Relaxed structures from a DFT study of gaseous SI2; name: sulfur diiodide

They can include metastable forms and fragments. An ion may have rearranged or come apart. Learned potentials proposed many of the starting structures.

The neutral form of SI2 (2 I and 1 S atoms, singlet), relaxed in ωB97X-D3(BJ):
3
pbc="F F F"
S -0.408 0.548 -0.697
I -1.144 0.204 1.512
I 1.552 -0.752 -0.815

The cation of SI2 (2 I and 1 S atoms, charge +1, doublet), relaxed in ωB97X-D3(BJ):
3
pbc="F F F"
S -0.337 0.456 -0.699
I -1.241 0.345 1.402
I 1.577 -0.8 -0.703

The anion of SI2 (2 I and 1 S atoms, charge -1, doublet), relaxed in ωB97X-D3(BJ):
3
pbc="F F F"
S 0.515 0.002 -0.841
I -1.892 1.356 -0.049
I 1.377 -1.358 0.89
